Relaxed structures: R-3m TlBiS2(0001) on Pnma BaCu2S2(101)

4 cells of TlBiS2(0001) on 1 of BaCu2S2(101), with [11-20] along [010]; the film is strained by −2.4% and −2.7% in the plane and +2.7% along its normal. The learned potential PET-MAD placed the film on the substrate, for up to three pairs of terminations. DFT then relaxed up to 6 Å on each side of the interface, with the rest of the substrate held and the rest of the film rigid, and the same atoms of each slab alone.

The interface (16 Ba, 12 Bi, 32 Cu, 56 S and 12 Tl atoms), relaxed in r2SCAN+rVV10:
128
Lattice="4.003 0 0 0 13.818 0 0 0 64" pbc="T T F"
S 1.01 13.591 6.888
S 3.001 6.069 7.226
Cu 3.011 0.645 7.441
Ba 0.999 3.64 7.607
Cu 2.996 8.12 8.187
Cu 0.996 6.596 8.368
Ba 3.001 11.534 8.607
S 1.002 9.062 9.008
Cu 1.006 0.478 9.095
S 3.002 1.936 9.42
S 0.999 5.166 10.266
Cu 2.999 4.002 10.432
S 1.001 12.665 10.745
Cu 1 10.149 11.113
Ba 2.999 7.3 11.173
Cu 3.002 12.631 11.949
Ba 1.001 1.681 11.992
S 3.002 10.148 12.359
Cu 1.001 5.041 12.714
S 3.002 3.864 12.915
S 1.001 7.194 13.707
S 3.002 0.048 13.973
Cu 3.002 8.529 14.125
Ba 1.001 11.317 14.42
Cu 3.002 2.296 14.727
Cu 1.001 0.618 15.251
Ba 3.002 5.415 15.558
Cu 1.001 8.203 15.853
S 1.001 2.866 16.005
S 3.002 9.539 16.271
S 1.001 12.869 17.063
Cu 3.002 11.691 17.264
S 1.001 6.584 17.619
Ba 3.002 1.233 17.986
Cu 1.001 4.101 18.029
Cu 3.002 6.521 18.811
Ba 1.001 9.389 18.855
S 3.002 4.038 19.221
Cu 1.001 12.749 19.577
S 3.002 11.572 19.777
S 1.001 1.084 20.569
S 3.002 7.756 20.835
Cu 3.002 2.419 20.988
Ba 1.001 5.207 21.282
Cu 3.002 10.004 21.59
Cu 1.001 8.326 22.113
Ba 3.002 13.123 22.421
Cu 1.001 2.093 22.715
S 1.001 10.574 22.868
S 3.002 3.429 23.134
S 1.001 6.759 23.926
Cu 3.002 5.581 24.126
S 1.001 0.474 24.482
Ba 3.002 8.941 24.848
Cu 1.001 11.809 24.892
Cu 3.002 0.411 25.674
Ba 1.001 3.279 25.717
S 3.002 11.746 26.084
Cu 1.001 6.639 26.439
S 3.002 5.462 26.64
S 1.001 8.792 27.432
S 3.002 1.646 27.698
Cu 3.002 10.127 27.85
Ba 1.001 12.915 28.145
Cu 2.998 3.972 28.473
Cu 1 2.279 28.884
Ba 3.008 7.22 29.269
S 0.983 4.484 29.794
S 3.029 11.128 29.915
Cu 1.026 10.302 30.51
S 0.985 0.655 30.763
Cu 2.963 13.134 31.028
Ba 2.985 2.731 31.64
S 1.093 8.425 31.752
Cu 0.944 5.466 31.935
Cu 3.123 7.489 32.37
Cu 0.95 13.135 32.621
S 2.937 5.35 33.103
S 2.952 12.537 33.462
Ba 0.947 10.392 34.393
Tl 0.996 6.937 34.753
Tl 0.939 0.991 34.993
S 2.944 9.018 36.659
S 0.938 12.499 36.834
S 2.937 2.01 36.973
S 0.932 5.274 36.961
Bi 2.937 6.564 38.391
Bi 0.936 10.041 38.452
Bi 2.938 13.5 38.495
Bi 0.936 3.11 38.593
S 0.933 7.783 40.004
S 2.937 4.402 40.12
S 2.941 11.143 40.059
S 0.937 0.794 40.197
Tl 2.939 1.998 42.276
Tl 0.937 5.452 42.276
Tl 2.939 8.907 42.276
Tl 0.937 12.361 42.276
S 0.932 3.152 44.433
S 2.934 6.607 44.433
S 0.932 10.061 44.433
S 2.934 13.516 44.433
Bi 0.935 0.845 46.052
Bi 2.937 4.3 46.052
Bi 0.935 7.754 46.052
Bi 2.937 11.209 46.052
S 2.936 1.994 47.672
S 0.935 5.449 47.672
S 2.936 8.904 47.672
S 0.935 12.358 47.672
Tl 0.937 3.149 49.825
Tl 2.939 6.604 49.825
Tl 0.937 10.058 49.825
Tl 2.939 13.513 49.825
S 0.932 0.794 51.972
S 2.934 4.337 51.999
S 0.932 7.703 51.972
S 2.934 11.246 51.999
Bi 2.936 2.001 53.61
Bi 0.933 5.444 53.586
Bi 2.936 8.91 53.61
Bi 0.933 12.353 53.586
S 0.935 3.104 55.192
S 2.935 6.626 55.237
S 0.935 10.013 55.192
S 2.935 13.535 55.237
Tl 0.94 0.882 57.091
Tl 0.94 7.791 57.091

The strained slab of R-3m TlBiS2(0001) alone (12 Bi, 24 S and 12 Tl atoms), relaxed in r2SCAN+rVV10:
48
Lattice="4.003 0 0 0 13.818 0 0 0 35.84" pbc="T T F"
Tl 0.931 0.814 6.946
Tl 0.928 7.722 6.945
S 2.931 1.995 8.719
S 2.928 8.904 8.717
S 0.927 5.485 8.769
S 0.928 12.395 8.77
Bi 2.929 6.603 10.337
Bi 2.93 13.511 10.338
Bi 0.93 3.161 10.392
Bi 0.927 10.07 10.391
S 0.928 0.881 11.992
S 2.931 4.287 11.962
S 0.928 7.791 11.991
S 2.929 11.196 11.962
Tl 2.933 2.006 14.148
Tl 0.931 5.46 14.148
Tl 2.933 8.915 14.148
Tl 0.931 12.369 14.148
S 0.926 3.16 16.305
S 2.928 6.615 16.305
S 0.926 10.069 16.305
S 2.928 13.524 16.305
Bi 0.929 0.853 17.924
Bi 2.931 4.308 17.924
Bi 0.929 7.762 17.924
Bi 2.931 11.217 17.924
S 2.93 2.002 19.544
S 0.929 5.457 19.544
S 2.93 8.912 19.544
S 0.929 12.366 19.544
Tl 0.931 3.157 21.698
Tl 2.933 6.612 21.698
Tl 0.931 10.066 21.698
Tl 2.933 13.521 21.698
S 0.926 0.802 23.844
S 0.926 7.711 23.844
S 2.928 4.345 23.871
S 2.928 11.254 23.871
Bi 2.93 2.009 25.482
Bi 0.927 5.452 25.458
Bi 2.93 8.918 25.482
Bi 0.927 12.361 25.458
S 0.929 3.112 27.064
S 2.929 6.634 27.109
S 0.929 10.021 27.064
S 2.929 13.543 27.109
Tl 0.934 0.89 28.963
Tl 0.934 7.799 28.963

The interface (16 Ba, 12 Bi, 32 Cu, 56 S and 12 Tl atoms), relaxed in r2SCAN+rVV10:
128
Lattice="4.003 0 0 0 13.818 0 0 0 64" pbc="T T F"
S 1.002 4.629 6.639
Cu 3 5.043 7.381
Ba 0.996 7.676 7.497
S 3 9.978 8.201
Cu 0.999 11.104 8.347
S 1.002 13.327 9.05
S 3.004 6.244 9.485
Cu 3.002 0.431 9.606
Ba 1.001 3.598 9.675
Cu 2.993 8.517 10.097
Cu 0.999 6.721 10.68
Ba 3 11.479 10.993
Cu 0.998 0.459 11.258
S 0.999 8.999 11.402
S 3.004 1.889 11.51
S 1.001 5.161 12.423
Cu 3.002 3.983 12.624
S 1.001 12.694 12.979
Ba 3.002 7.343 13.346
Cu 1.001 10.211 13.389
Ba 1.001 1.681 14.215
Cu 3.002 12.631 14.171
S 3.002 10.148 14.581
Cu 1.001 5.041 14.937
S 3.002 3.864 15.137
S 1.001 7.194 15.929
S 3.002 0.048 16.195
Cu 3.002 8.529 16.348
Ba 1.001 11.317 16.642
Cu 3.002 2.296 16.95
Cu 1.001 0.618 17.473
Ba 3.002 5.415 17.781
Cu 1.001 8.203 18.075
S 1.001 2.866 18.228
S 3.002 9.539 18.494
S 1.001 12.869 19.286
Cu 3.002 11.691 19.486
S 1.001 6.584 19.842
Ba 3.002 1.233 20.208
Cu 1.001 4.101 20.252
Cu 3.002 6.521 21.034
Ba 1.001 9.389 21.077
S 3.002 4.038 21.444
Cu 1.001 12.749 21.799
S 3.002 11.572 22
S 1.001 1.084 22.792
S 3.002 7.756 23.058
Cu 3.002 2.419 23.21
Ba 1.001 5.207 23.505
Cu 3.002 10.004 23.812
Cu 1.001 8.326 24.336
Ba 3.002 13.123 24.643
Cu 1.001 2.093 24.938
S 1.001 10.574 25.09
S 3.002 3.429 25.356
S 1.001 6.759 26.148
Cu 3.002 5.581 26.349
S 1.001 0.474 26.704
Ba 3.002 8.941 27.071
Cu 1.001 11.809 27.114
Cu 3.002 0.411 27.897
Ba 1.001 3.279 27.94
S 3.002 11.746 28.307
Cu 1.001 6.639 28.662
S 3.002 5.488 28.847
S 0.999 8.778 29.779
S 2.999 1.634 29.871
Cu 2.998 10.188 30.062
Ba 0.998 13.02 30.295
Cu 2.998 3.862 30.737
Cu 0.992 2.202 31.246
Ba 3 7.007 31.495
Cu 0.994 10.228 31.73
S 0.998 4.398 31.823
S 2.995 11.129 32.282
S 0.991 0.733 33.023
Cu 2.993 13.382 32.986
Cu 0.995 5.537 33.805
Ba 2.986 2.857 34.433
S 2.997 6.133 34.431
Tl 0.981 8.43 35.143
Tl 0.987 12.366 35.176
S 2.968 0.211 36.843
S 0.972 3.701 36.803
S 2.947 7.526 37.362
S 0.95 10.6 37.427
Bi 0.964 1.487 38.51
Bi 2.962 4.945 38.5
Bi 2.956 11.894 38.857
Bi 0.957 8.416 39.024
S 2.965 2.628 40.064
S 0.966 5.845 40.241
S 0.952 13.152 40.366
S 2.949 9.673 40.594
Tl 2.954 0.381 42.547
Tl 0.952 3.836 42.547
Tl 2.954 7.29 42.547
Tl 0.952 10.745 42.547
S 0.948 1.536 44.704
S 2.949 4.99 44.704
S 0.948 8.445 44.704
S 2.949 11.899 44.704
Bi 2.952 2.683 46.323
Bi 0.95 6.138 46.323
Bi 2.952 9.592 46.323
Bi 0.95 13.047 46.323
S 2.952 0.378 47.943
S 0.95 3.832 47.943
S 2.952 7.287 47.943
S 0.95 10.742 47.943
Tl 0.952 1.533 50.096
Tl 2.954 4.987 50.096
Tl 0.952 8.442 50.096
Tl 2.954 11.896 50.096
S 0.948 6.087 52.243
S 0.948 12.995 52.243
S 2.949 2.721 52.27
S 2.949 9.63 52.27
Bi 2.952 0.384 53.881
Bi 0.948 3.828 53.857
Bi 2.952 7.293 53.881
Bi 0.948 10.737 53.857
S 0.95 1.487 55.463
S 2.951 5.01 55.508
S 0.95 8.396 55.463
S 2.951 11.919 55.508
Tl 0.955 6.175 57.362
Tl 0.955 13.084 57.362

The interface (16 Ba, 12 Bi, 32 Cu, 56 S and 12 Tl atoms), relaxed in r2SCAN+rVV10:
128
Lattice="4.003 0 0 0 13.818 0 0 0 64" pbc="T T F"
S 0.993 11.315 6.88
S 1.007 5.126 7.348
Cu 2.992 10.472 7.505
Ba 2.998 13.487 7.889
Cu 0.998 3.072 8.173
Cu 3.007 5.098 8.425
Ba 0.999 7.767 8.707
S 2.999 2.381 9.073
Cu 0.998 11.154 9.36
S 3.003 9.895 9.721
S 1.002 13.27 10.417
S 3.005 6.178 10.664
Cu 3.003 0.844 10.844
Ba 0.999 3.646 11.163
Cu 2.997 8.368 11.53
Cu 0.998 6.708 11.974
Ba 3.002 11.525 12.281
Cu 1.001 0.495 12.576
S 1.001 8.976 12.728
S 3.002 1.831 12.994
S 1.001 5.161 13.786
Cu 3.002 3.983 13.987
S 1.001 12.694 14.342
Ba 3.002 7.343 14.709
Cu 1.001 10.211 14.752
Cu 3.002 12.631 15.534
Ba 1.001 1.681 15.578
S 3.002 10.148 15.944
Cu 1.001 5.041 16.3
S 3.002 3.864 16.5
S 1.001 7.194 17.292
S 3.002 0.048 17.558
Cu 3.002 8.529 17.711
Ba 1.001 11.317 18.005
Cu 3.002 2.296 18.313
Cu 1.001 0.618 18.836
Ba 3.002 5.415 19.144
Cu 1.001 8.203 19.438
S 1.001 2.866 19.591
S 3.002 9.539 19.857
S 1.001 12.869 20.649
Cu 3.002 11.691 20.849
S 1.001 6.584 21.205
Ba 3.002 1.233 21.571
Cu 1.001 4.101 21.615
Cu 3.002 6.521 22.397
Ba 1.001 9.389 22.44
S 3.002 4.038 22.807
Cu 1.001 12.749 23.162
S 3.002 11.572 23.363
S 1.001 1.084 24.155
S 3.002 7.756 24.421
Cu 3.002 2.419 24.573
Ba 1.001 5.207 24.868
Cu 3.002 10.004 25.176
Cu 1.001 8.326 25.699
Ba 3.002 13.123 26.006
Cu 1.001 2.093 26.301
S 1.001 10.574 26.453
S 3.002 3.429 26.719
S 1.001 6.759 27.512
Cu 3.002 5.581 27.712
S 1.001 0.474 28.067
Ba 3.002 8.917 28.429
Cu 1 11.802 28.488
Cu 3.002 0.397 29.303
Ba 1 3.299 29.277
S 3.001 11.743 29.671
Cu 0.999 6.599 30.022
S 3.001 5.451 30.177
S 0.999 8.673 31.021
S 3 1.553 31.37
Cu 2.999 10.101 31.36
Ba 0.999 12.901 31.815
Cu 3 3.925 32.053
Cu 0.998 2.399 32.307
Ba 2.998 6.908 32.898
Cu 0.997 9.992 32.964
S 0.999 4.492 33.178
S 2.998 11.01 33.481
Tl 0.981 1.712 35.016
Tl 0.988 8.744 35.293
S 2.986 7.317 36.829
S 2.983 0.417 36.89
S 0.981 3.79 36.919
S 0.983 10.769 37.009
Bi 2.983 2.705 38.486
Bi 0.983 6.152 38.519
Bi 2.984 9.64 38.576
Bi 0.982 13.138 38.56
S 2.985 5.039 40.098
S 2.983 11.923 40.139
S 0.981 1.524 40.175
S 0.983 8.393 40.16
Tl 2.985 0.381 42.325
Tl 0.983 3.836 42.325
Tl 2.985 7.29 42.325
Tl 0.983 10.745 42.325
S 2.98 2.681 44.482
S 0.979 6.136 44.482
S 2.98 9.59 44.482
S 0.979 13.045 44.482
Bi 0.981 1.534 46.101
Bi 2.983 4.988 46.101
Bi 0.981 8.443 46.101
Bi 2.983 11.897 46.101
S 2.982 0.385 47.721
S 0.981 3.839 47.721
S 2.982 7.293 47.721
S 0.981 10.748 47.721
Tl 2.985 2.684 49.874
Tl 0.983 6.139 49.874
Tl 2.985 9.593 49.874
Tl 0.983 13.048 49.874
S 0.979 1.585 52.021
S 2.98 4.951 52.048
S 0.979 8.494 52.021
S 2.98 11.86 52.048
Bi 0.979 3.844 53.635
Bi 0.979 10.753 53.635
Bi 2.982 0.378 53.659
Bi 2.982 7.287 53.659
S 0.981 6.184 55.241
S 0.981 13.093 55.241
S 2.982 2.662 55.286
S 2.982 9.571 55.286
Tl 0.986 1.497 57.14
Tl 0.986 8.406 57.14
